Relaxed structures: Ba3Ga2Ge2

In Ba3Ga2Ge2, every Ga atom was replaced by Sn or Pb. Each began in the structure of Ba3Ga2Ge2, and the atoms and the lattice relaxed within its symmetry.

Ba3Sn2Ge2 (Immm), relaxed in PBEsol (GPAW):
{"group": "Immm", "cell": {"a": 4.412, "b": 5.104, "c": 20.637}, "sites": [["Ba", "2a", 0, 0, 0], ["Ba", "4j", 0, 0.5, 0.3143], ["Ge", "4j", 0, 0.5, 0.1486], ["Sn", "4i", 0, 0, 0.4292]]}

Ba3Pb2Ge2 (Immm), relaxed in PBEsol (GPAW):
{"group": "Immm", "cell": {"a": 4.487, "b": 5.105, "c": 21.27}, "sites": [["Ba", "2a", 0, 0, 0], ["Ba", "4j", 0, 0.5, 0.3132], ["Ge", "4j", 0, 0.5, 0.1531], ["Pb", "4i", 0, 0, 0.4269]]}

Ba3Sn2Ge2 (Immm), held on the lattice of Ba3Ga2Ge2, relaxed in r2SCAN (VASP):
{"group": "Immm", "cell": {"a": 4.336, "b": 5.086, "c": 19.795}, "sites": [["Ba", "2a", 0, 0, 0], ["Ba", "4j", 0, 0.5, 0.3133], ["Ge", "4j", 0, 0.5, 0.149], ["Sn", "4i", 0, 0, 0.4289]]}

Ba3Sn2Ge2 (Immm), held on the lattice of Ba3Ga2Ge2, relaxed in PBEsol (GPAW):
{"group": "Immm", "cell": {"a": 4.307, "b": 4.986, "c": 19.768}, "sites": [["Ba", "2a", 0, 0, 0], ["Ba", "4j", 0, 0.5, 0.3123], ["Ge", "4j", 0, 0.5, 0.1486], ["Sn", "4i", 0, 0, 0.4294]]}
